Relaxed structures: Y4Sb2S3

In Y4Sb2S3, a fraction x of the Sb atoms was replaced by Bi. Every composition used one cell of 18 atoms with 4 of these sites, and the atoms and the lattice relaxed.

Y4Sb2S3 (P-6m2), relaxed in PBEsol (VASP):
{"group": "P-6m2", "cell": {"a": 8.35, "c": 3.951}, "sites": [["S", "3k", 0.202, 0.4039, 0.5], ["Sb", "1a", 0, 0, 0], ["Sb", "1e", "2/3", "1/3", 0], ["Y", "1c", "1/3", "2/3", 0], ["Y", "3k", 0.3223, 0.1611, 0.5]]}

Y4Bi2S3 (P-6m2), relaxed in PBEsol (VASP):
{"group": "P-6m2", "cell": {"a": 8.392, "c": 4.017}, "sites": [["Bi", "1a", 0, 0, 0], ["Bi", "1e", "2/3", "1/3", 0], ["S", "3k", 0.2024, 0.4048, 0.5], ["Y", "1c", "1/3", "2/3", 0], ["Y", "3k", 0.322, 0.161, 0.5]]}
